Relaxed point defects in Ca4ZrN4 (P-1)

Each is one defect in a periodic cell, named by the atoms that it adds and removes. Nearby atoms may have rearranged, and its site needn't be the most stable one. Unless it was free, the lattice is the bulk crystal's, which may come from another functional.

Cl in place of one N atom (Ca24ClN23Zr6, charge +2), loosely relaxed in r2SCAN:
54
Lattice="8.3603 5.696 -0.0012 0.8169 -5.4453 -8.7593 -0.8204 5.9407 -8.7665" pbc="T T T"
N 4.109 3.338 -14.19
N 8.359 5.976 -14.129
Ca 2.005 1.741 -13.917
Ca 6.318 4.582 -13.791
Ca 5.096 1.857 -12.483
Ca 7.326 7.54 -12.466
Ca 0.994 -1.061 -12.283
Ca 3.254 4.64 -12.254
N 3.057 0.425 -12.121
N 1.162 3.057 -12.063
N 7.235 3.117 -12.052
N 5.25 6.172 -12.137
Zr 2.343 1.872 -10.776
Zr 8.451 1.896 -10.823
Zr 4.527 7.634 -10.793
Ca 3.678 -1.302 -10.641
Ca 6.015 4.576 -10.573
N 1.779 -2.627 -10.503
N 4.015 3.13 -10.482
Ca -0.02 4.414 -10.549
N 6.288 8.758 -10.49
N 1.423 1.013 -9.123
N 7.604 1.213 -9.085
N 3.511 6.956 -9.12
Ca 5.467 2.172 -8.88
Ca 1.189 7.259 -8.816
Ca 7.477 7.289 -8.797
Ca 5.911 10.281 -8.753
Ca 0.83 -1.235 -8.702
Ca 3.17 4.616 -8.69
Cl 4.952 -0.422 -8.467
N 0.811 4.941 -8.407
N 6.879 4.981 -8.426
Ca 2.356 1.752 -7.071
Ca 4.591 7.44 -7.062
N 2.083 -2.614 -6.97
Ca 8.456 1.725 -6.952
N 4.345 3.139 -6.998
N 6.6 8.788 -7.001
Zr -0.043 4.247 -6.664
Zr 6.031 4.332 -6.656
Zr 3.705 -1.489 -6.582
N 3.054 0.007 -5.39
N 1.133 3.053 -5.417
N 7.214 3.099 -5.417
N 5.301 5.809 -5.378
Ca 5.094 1.594 -5.184
Ca 7.319 7.249 -5.194
Ca 3.252 4.345 -5.056
Ca 0.965 -1.375 -5.004
Ca 2.04 1.575 -3.734
Ca 6.325 4.4 -3.521
N 0.002 0.158 -3.362
N 4.203 2.884 -3.326

Cl in place of one N atom (Ca24ClN23Zr6), relaxed in r2SCAN:
54
Lattice="8.3603 5.696 -0.0012 0.8169 -5.4453 -8.7593 -0.8204 5.9407 -8.7665" pbc="T T T"
N 0.025 0.295 -14.154
N 4.07 3.279 -14.223
Ca 1.992 1.788 -13.987
Ca 6.319 4.581 -13.784
Ca 5.083 1.83 -12.498
Ca 7.304 7.538 -12.492
Ca 1.006 -1.058 -12.329
Ca 3.248 4.621 -12.311
N 3.013 0.416 -12.167
N 1.132 3.092 -12.095
N 7.218 3.11 -12.113
N 5.248 6.131 -12.093
Zr 8.43 1.904 -10.888
Zr 2.307 1.88 -10.835
Zr 4.521 7.611 -10.793
Ca 3.713 -1.264 -10.58
N 1.763 -2.619 -10.534
N 4.005 3.083 -10.511
Ca -0.065 4.437 -10.54
Ca 6.007 4.48 -10.497
N 6.286 8.745 -10.531
N 1.377 1.103 -9.168
N 7.529 1.168 -9.233
N 3.583 6.817 -9.141
Ca 5.253 1.778 -8.88
Ca 7.446 7.31 -8.846
Ca 5.635 10.227 -8.818
Ca 0.907 -1.186 -8.722
Ca 3.141 4.546 -8.728
N 0.82 5.008 -8.419
N 6.96 5.03 -8.394
Ca 2.315 1.743 -7.088
Ca 4.57 7.42 -7.082
N 6.6 8.77 -7.059
N 2.082 -2.592 -7.01
Ca 8.369 1.691 -7.038
N 4.312 3.139 -7.05
Cl 6.012 0.081 -6.89
Zr 3.758 -1.448 -6.674
Zr -0.072 4.269 -6.713
Zr 6.024 4.305 -6.706
N 1.106 3.055 -5.462
N 3.02 0.018 -5.432
N 7.198 3.118 -5.43
N 5.282 5.778 -5.405
Ca 7.313 7.235 -5.256
Ca 0.978 -1.377 -5.063
Ca 5.031 1.648 -5.137
Ca 3.22 4.356 -5.073
Ca 2.015 1.584 -3.755
Ca 6.309 4.41 -3.538
N -0.01 0.155 -3.412
N 4.146 2.857 -3.31
Ca 2.095 1.386 -0.074

Cl in place of one N atom (Ca24ClN23Zr6, charge +1, atomic moments summing to 0.3 μB), relaxed in r2SCAN:
54
Lattice="8.3603 5.696 -0.0012 0.8169 -5.4453 -8.7593 -0.8204 5.9407 -8.7665" pbc="T T T"
N 4.044 3.28 -14.216
N 8.37 5.99 -14.168
Ca 1.988 1.774 -13.974
Ca 6.314 4.595 -13.806
Ca 5.088 1.845 -12.502
Ca 7.303 7.535 -12.5
Ca 1.002 -1.056 -12.325
Ca 3.241 4.619 -12.306
N 3.043 0.414 -12.135
N 1.123 3.059 -12.085
N 7.228 3.12 -12.126
N 5.23 6.134 -12.104
Zr 8.429 1.905 -10.899
Zr 2.32 1.878 -10.818
Zr 4.528 7.617 -10.793
Ca 3.694 -1.276 -10.566
Ca -0.054 4.437 -10.57
N 1.765 -2.622 -10.523
N 4.006 3.099 -10.508
Ca 6.014 4.493 -10.531
N 6.291 8.744 -10.534
N 7.49 1.149 -9.265
N 1.451 1.04 -9.135
N 3.548 6.907 -9.117
Ca 5.267 1.872 -8.879
Ca 7.488 7.304 -8.847
Ca 5.743 10.22 -8.809
Ca 0.871 -1.215 -8.709
Ca 3.146 4.585 -8.722
N 0.803 4.98 -8.437
N 6.931 5.029 -8.416
Ca 2.32 1.754 -7.061
Ca 4.582 7.424 -7.069
N 6.614 8.765 -7.059
N 2.068 -2.605 -7.015
Cl 5.925 0.035 -6.98
Ca 8.358 1.684 -7.043
N 4.309 3.15 -7.044
Zr 3.738 -1.462 -6.657
Zr -0.061 4.261 -6.705
Zr 6.02 4.315 -6.705
N 3.015 -0.006 -5.417
N 1.119 3.065 -5.445
N 7.191 3.103 -5.444
N 5.29 5.786 -5.401
Ca 7.321 7.238 -5.256
Ca 0.965 -1.387 -5.065
Ca 5.042 1.642 -5.144
Ca 3.235 4.363 -5.055
Ca 2.021 1.581 -3.745
Ca 6.315 4.41 -3.545
N -0.005 0.16 -3.421
N 4.171 2.886 -3.295
Ca 2.051 1.36 -0.064

Cl in place of one N atom (Ca24ClN23Zr6, charge +2), relaxed in HSE06:
54
Lattice="8.3603 5.696 -0.0012 0.8169 -5.4453 -8.7593 -0.8204 5.9407 -8.7665" pbc="T T T"
N 4.112 3.336 -14.188
N 8.357 5.979 -14.135
Ca 2.002 1.737 -13.909
Ca 6.321 4.585 -13.792
Ca 5.097 1.85 -12.481
Ca 7.322 7.541 -12.46
Ca 0.993 -1.061 -12.292
Ca 3.261 4.638 -12.252
N 3.058 0.427 -12.119
N 1.163 3.053 -12.061
N 5.248 6.174 -12.131
N 7.236 3.115 -12.048
Zr 2.347 1.873 -10.779
Zr 8.446 1.899 -10.821
Zr 4.533 7.642 -10.797
Ca 3.668 -1.308 -10.65
Ca 6.018 4.577 -10.573
N 1.769 -2.627 -10.502
N 4.013 3.13 -10.482
Ca -0.009 4.407 -10.547
N 6.285 8.764 -10.486
N 1.432 1.017 -9.134
N 7.601 1.206 -9.091
N 3.524 6.956 -9.133
Ca 5.463 2.163 -8.885
Ca 1.205 7.266 -8.816
Ca 7.484 7.287 -8.802
Ca 0.833 -1.226 -8.699
Ca 3.163 4.617 -8.691
Ca 5.904 10.277 -8.748
Cl 4.94 -0.439 -8.469
N 0.803 4.949 -8.398
N 6.877 4.978 -8.422
Ca 2.359 1.756 -7.075
Ca 4.593 7.445 -7.068
N 2.084 -2.615 -6.966
Ca 8.45 1.73 -6.957
N 4.354 3.142 -7.001
N 6.609 8.789 -7.004
Zr -0.044 4.249 -6.661
Zr 6.034 4.332 -6.657
Zr 3.701 -1.496 -6.567
N 3.052 0.002 -5.387
N 1.131 3.057 -5.424
N 7.212 3.101 -5.42
N 5.305 5.806 -5.384
Ca 5.089 1.596 -5.178
Ca 7.318 7.251 -5.192
Ca 3.255 4.348 -5.059
Ca 0.961 -1.374 -4.995
Ca 2.03 1.578 -3.738
Ca 6.325 4.398 -3.526
N -0.002 0.16 -3.35
N 4.202 2.883 -3.323

Cl in place of one N atom (Ca24ClN23Zr6, charge +1, atomic moments summing to 0.3 μB), relaxed in HSE06:
54
Lattice="8.3603 5.696 -0.0012 0.8169 -5.4453 -8.7593 -0.8204 5.9407 -8.7665" pbc="T T T"
N 4.036 3.283 -14.216
N 8.37 5.987 -14.172
Ca 1.983 1.77 -13.965
Ca 6.314 4.595 -13.802
Ca 5.083 1.843 -12.506
Ca 7.302 7.538 -12.501
Ca 0.998 -1.061 -12.333
Ca 3.25 4.621 -12.297
N 3.043 0.412 -12.132
N 1.127 3.057 -12.077
N 7.227 3.117 -12.118
N 5.231 6.139 -12.095
Zr 8.426 1.905 -10.895
Zr 2.324 1.876 -10.818
Zr 4.529 7.62 -10.796
Ca 3.686 -1.285 -10.58
Ca -0.049 4.436 -10.568
N 1.759 -2.626 -10.522
N 4.004 3.094 -10.507
Ca 6.014 4.496 -10.528
N 6.287 8.745 -10.532
N 7.483 1.148 -9.267
N 1.457 1.044 -9.142
N 3.555 6.912 -9.125
Ca 5.269 1.881 -8.881
Ca 7.488 7.3 -8.846
Ca 5.75 10.22 -8.811
Ca 0.878 -1.207 -8.71
Ca 3.145 4.588 -8.723
N 0.801 4.984 -8.429
N 6.937 5.025 -8.408
Ca 2.325 1.758 -7.064
Ca 4.582 7.429 -7.072
N 6.62 8.769 -7.062
N 2.074 -2.603 -7.013
Cl 5.91 0.025 -6.981
Ca 8.36 1.686 -7.041
N 4.318 3.154 -7.048
Zr -0.061 4.261 -6.706
Zr 6.023 4.315 -6.705
Zr 3.73 -1.468 -6.646
N 1.119 3.07 -5.453
N 3.015 -0.013 -5.416
N 7.193 3.107 -5.45
N 5.291 5.783 -5.408
Ca 7.314 7.244 -5.254
Ca 0.963 -1.386 -5.056
Ca 5.043 1.637 -5.145
Ca 3.24 4.363 -5.06
Ca 2.01 1.58 -3.753
Ca 6.316 4.408 -3.553
N -0.01 0.166 -3.415
N 4.171 2.881 -3.296
Ca 2.059 1.361 -0.062

Cl in place of one N atom (Ca24ClN23Zr6), loosely relaxed in HSE06:
54
Lattice="8.3603 5.696 -0.0012 0.8169 -5.4453 -8.7593 -0.8204 5.9407 -8.7665" pbc="T T T"
N 0.024 0.29 -14.159
N 4.063 3.281 -14.227
Ca 1.987 1.784 -13.978
Ca 6.319 4.58 -13.781
Ca 5.08 1.836 -12.498
Ca 7.305 7.543 -12.496
Ca 1.008 -1.055 -12.338
Ca 3.257 4.626 -12.309
N 3.02 0.414 -12.164
N 1.139 3.093 -12.086
N 7.223 3.11 -12.104
N 5.254 6.135 -12.088
Zr 8.429 1.902 -10.877
Zr 2.312 1.877 -10.836
Zr 4.526 7.607 -10.797
Ca 3.718 -1.267 -10.579
N 1.759 -2.617 -10.537
N 3.998 3.084 -10.512
Ca -0.065 4.44 -10.538
Ca 6.003 4.481 -10.492
N 6.279 8.747 -10.531
N 1.377 1.109 -9.176
N 7.513 1.163 -9.236
N 3.587 6.823 -9.151
Ca 5.241 1.776 -8.887
Ca 7.441 7.304 -8.847
Ca 5.631 10.224 -8.816
Ca 0.915 -1.181 -8.723
Ca 3.144 4.554 -8.725
N 0.82 5.006 -8.41
N 6.966 5.021 -8.385
Ca 2.317 1.747 -7.092
N 4.32 3.14 -7.053
Ca 4.57 7.422 -7.085
N 6.607 8.772 -7.063
N 2.086 -2.595 -7.008
Ca 8.373 1.688 -7.043
Cl 6.007 0.076 -6.876
Zr 3.744 -1.456 -6.658
Zr -0.073 4.267 -6.714
Zr 6.021 4.31 -6.703
N 1.106 3.059 -5.467
N 3.016 0.012 -5.433
N 7.198 3.119 -5.442
N 5.282 5.779 -5.405
Ca 7.307 7.242 -5.255
Ca 0.975 -1.379 -5.054
Ca 5.029 1.639 -5.139
Ca 3.227 4.356 -5.079
Ca 2.011 1.585 -3.76
Ca 6.318 4.408 -3.549
N -0.011 0.166 -3.41
N 4.15 2.851 -3.31
Ca 2.096 1.382 -0.077
